Relaxed surfaces of ZrTiC (Imma)

Miller indices refer to the conventional cell with roughly a = 6.5 Å, b = 6.2 Å, c = 9.0 Å. A slab's termination, or an adsorbate's site, needn't be the most stable one. Unless it was free, the lattice is the bulk crystal's, which may come from another functional.

A (110) slab (8 C, 8 Ti and 8 Zr atoms), relaxed in RPBE:
24
Lattice="6.409 0 0 0.1913 6.4062 0 0 0 22.1811" pbc="T T F"
C 4.898 1.619 7.588
C 4.974 4.85 7.604
Zr 3.283 0.092 7.729
Zr 0.122 3.206 7.69
Ti 6.402 6.393 7.792
Ti 3.532 3.27 7.869
Ti 5.009 4.726 9.823
Zr 4.994 1.651 9.929
C 0.173 3.284 9.931
Ti 1.774 1.876 10.035
C 3.398 3.287 9.994
Zr 1.781 4.9 9.964
Ti 3.22 3.28 12.146
C 1.762 1.698 12.187
Zr 0.198 3.363 12.217
Zr 3.35 0.055 12.252
C 1.861 4.922 12.251
Ti 0.275 0.132 12.358
Ti 1.775 1.564 14.312
Ti 5.167 5.195 14.389
Zr 4.959 1.719 14.452
Zr 1.941 4.971 14.491
C 3.384 0.15 14.593
C 0.152 0.17 14.577

A (110) slab with H added as an adsorbate (8 C, 1 H, 8 Ti and 8 Zr atoms), relaxed in RPBE with the first 12 atoms held:
25
Lattice="6.409 0 0 0.1913 6.4062 0 0 0 22.1811" pbc="T T F"
C 4.898 1.619 6.338
Zr 0.122 3.206 6.44
C 4.974 4.85 6.354
Zr 3.283 0.092 6.479
Ti 6.402 6.393 6.542
Ti 3.532 3.27 6.619
Ti 5.009 4.726 8.573
Zr 4.994 1.651 8.679
C 0.173 3.284 8.681
C 3.398 3.287 8.744
Zr 1.781 4.9 8.714
Ti 1.774 1.876 8.785
C 1.759 1.701 10.934
Ti 3.224 3.282 10.894
Zr 3.346 0.056 11
Zr 0.188 3.364 10.958
C 1.859 4.919 10.995
Ti 0.273 0.131 11.111
Ti 1.781 1.545 13.071
Ti 5.156 5.199 13.13
Zr 4.941 1.714 13.176
H 0.248 3.344 13.226
Zr 1.956 4.978 13.237
C 3.37 0.148 13.35
C 0.154 0.167 13.345

A (110) slab with H added as an adsorbate (8 C, 1 H, 8 Ti and 8 Zr atoms), relaxed in RPBE with the first 12 atoms held:
25
Lattice="6.409 0 0 0.1913 6.4062 0 0 0 22.1811" pbc="T T F"
C 4.898 1.619 6.338
Zr 0.122 3.206 6.44
C 4.974 4.85 6.354
Zr 3.283 0.092 6.479
Ti 6.402 6.393 6.542
Ti 3.532 3.27 6.619
Ti 5.009 4.726 8.573
Zr 4.994 1.651 8.679
C 0.173 3.284 8.681
C 3.398 3.287 8.744
Zr 1.781 4.9 8.714
Ti 1.774 1.876 8.785
C 1.758 1.695 10.927
Ti 3.213 3.269 10.896
Zr 3.357 0.046 11.003
Zr 0.188 3.368 10.957
C 1.865 4.919 11
Ti 0.285 0.136 11.117
Ti 1.786 1.558 13.063
H 3.167 3.105 13.12
Zr 4.964 1.734 13.164
Zr 1.926 4.98 13.242
Ti 5.21 5.234 13.156
C 0.167 0.19 13.347
C 3.387 0.145 13.356
